Relaxed surfaces of Ti6BN3 (P21/m)

Miller indices refer to the conventional cell with roughly a = 9.0 Å, b = 3.0 Å, c = 9.3 Å, beta = 115.4°. A slab's termination, or an adsorbate's site, needn't be the most stable one. Unless it was free, the lattice is the bulk crystal's, which may come from another functional.

A (20-1) slab with F added as an adsorbate (B8FN24Ti48), relaxed in r2SCAN with the first 40 atoms held:
81
Lattice="6.0087 0 0 0 16.8623 0 0 0 22.487" pbc="T T F"
B 0.751 4.804 6.223
B 3.755 4.804 6.223
Ti 2.253 14.492 6.54
Ti 5.258 14.492 6.54
N 0.751 1.637 6.56
N 3.755 1.637 6.56
Ti 2.253 3.15 6.615
Ti 5.258 3.15 6.615
Ti 2.253 6.472 6.637
Ti 5.258 6.472 6.637
Ti 2.253 0.314 6.781
Ti 5.258 0.314 6.781
N 0.751 7.959 6.769
N 3.755 7.959 6.769
Ti 0.751 11.935 6.791
Ti 3.755 11.935 6.791
Ti 2.253 9.286 7.155
Ti 5.258 9.286 7.155
N 0.751 13.852 7.707
N 3.755 13.852 7.707
N 2.253 11.228 7.971
N 5.258 11.228 7.971
Ti 0.751 4.779 8.454
Ti 3.755 4.779 8.454
Ti 0.751 1.713 8.691
Ti 3.755 1.713 8.691
N 2.253 6.197 8.659
N 5.258 6.197 8.659
N 2.253 0.304 8.862
N 5.258 0.304 8.862
Ti 0.751 7.545 8.899
Ti 3.755 7.545 8.899
Ti 2.253 13.102 8.942
Ti 5.258 13.102 8.942
Ti 0.751 15.677 8.974
Ti 3.755 15.677 8.974
B 2.253 3.351 9.268
B 5.258 3.351 9.268
Ti 0.751 10.666 9.309
Ti 3.755 10.666 9.309
Ti 2.253 5.676 10.676
Ti 5.258 5.657 10.687
B 0.75 12.979 10.722
B 3.756 12.979 10.722
Ti 2.253 0.661 11.019
Ti 5.258 0.655 11.014
Ti 0.759 3.222 11.033
Ti 3.748 3.222 11.033
Ti 2.253 8.784 11.095
Ti 5.258 8.781 11.097
N 0.752 16.031 11.125
N 3.755 16.031 11.124
N 0.751 10.131 11.331
N 3.756 10.131 11.331
Ti 2.253 14.618 11.295
Ti 5.258 14.621 11.298
Ti 2.253 11.551 11.536
Ti 5.258 11.55 11.536
N 0.745 5.095 12.015
N 3.761 5.095 12.015
N 5.258 2.455 12.209
N 2.253 2.478 12.259
Ti 0.75 7.029 12.852
Ti 3.756 7.028 12.852
Ti 5.258 4.338 13.22
Ti 2.253 4.373 13.16
N 2.253 8.365 13.224
N 5.258 8.365 13.224
Ti 0.757 16.024 13.201
Ti 3.75 16.024 13.201
Ti 0.751 9.856 13.352
Ti 3.756 9.856 13.352
Ti 0.751 13.185 13.37
Ti 3.757 13.185 13.37
N 2.254 14.702 13.432
N 5.258 14.707 13.429
Ti 0.747 1.892 13.502
Ti 3.76 1.892 13.502
B 2.253 11.528 13.764
B 5.258 11.527 13.765
F 5.257 2.718 14.712

A (20-1) slab with F added as an adsorbate (B8FN24Ti48), relaxed in r2SCAN with the first 40 atoms held:
81
Lattice="6.0087 0 0 0 16.8623 0 0 0 22.487" pbc="T T F"
B 0.751 4.804 6.223
B 3.755 4.804 6.223
Ti 2.253 14.492 6.54
Ti 5.258 14.492 6.54
N 0.751 1.637 6.56
N 3.755 1.637 6.56
Ti 2.253 3.15 6.615
Ti 5.258 3.15 6.615
Ti 2.253 6.472 6.637
Ti 5.258 6.472 6.637
Ti 2.253 0.314 6.781
Ti 5.258 0.314 6.781
N 0.751 7.959 6.769
N 3.755 7.959 6.769
Ti 0.751 11.935 6.791
Ti 3.755 11.935 6.791
Ti 2.253 9.286 7.155
Ti 5.258 9.286 7.155
N 0.751 13.852 7.707
N 3.755 13.852 7.707
N 2.253 11.228 7.971
N 5.258 11.228 7.971
Ti 0.751 4.779 8.454
Ti 3.755 4.779 8.454
Ti 0.751 1.713 8.691
Ti 3.755 1.713 8.691
N 2.253 6.197 8.659
N 5.258 6.197 8.659
N 2.253 0.304 8.862
N 5.258 0.304 8.862
Ti 0.751 7.545 8.899
Ti 3.755 7.545 8.899
Ti 2.253 13.102 8.942
Ti 5.258 13.102 8.942
Ti 0.751 15.677 8.974
Ti 3.755 15.677 8.974
B 2.253 3.351 9.268
B 5.258 3.351 9.268
Ti 0.751 10.666 9.309
Ti 3.755 10.666 9.309
Ti 2.257 5.669 10.681
Ti 5.254 5.669 10.681
B 0.751 12.981 10.715
B 3.755 12.977 10.717
Ti 2.249 0.648 11.01
Ti 5.262 0.648 11.01
Ti 0.751 3.235 11.048
Ti 3.755 3.236 11.039
Ti 2.248 8.793 11.083
Ti 5.263 8.793 11.083
N 0.751 16.019 11.124
N 3.755 16.02 11.116
N 0.751 10.144 11.328
N 3.755 10.134 11.328
Ti 2.256 14.612 11.296
Ti 5.255 14.612 11.296
Ti 2.253 11.554 11.534
Ti 5.258 11.554 11.534
N 0.751 5.111 12.027
N 3.755 5.116 11.985
N 2.253 2.501 12.289
N 5.258 2.501 12.289
Ti 3.755 7.03 12.848
Ti 0.751 7.066 12.797
Ti 2.273 4.423 13.21
Ti 5.238 4.423 13.21
N 2.256 8.378 13.213
N 5.255 8.378 13.213
Ti 0.751 15.998 13.2
Ti 3.755 16.013 13.201
Ti 0.751 9.864 13.349
Ti 3.755 9.861 13.345
Ti 0.751 1.845 13.445
Ti 3.755 1.801 13.403
Ti 0.751 13.176 13.376
Ti 3.755 13.178 13.374
N 2.257 14.69 13.431
N 5.254 14.69 13.431
B 2.254 11.525 13.765
B 5.256 11.525 13.765
F 0.751 3.674 14.531
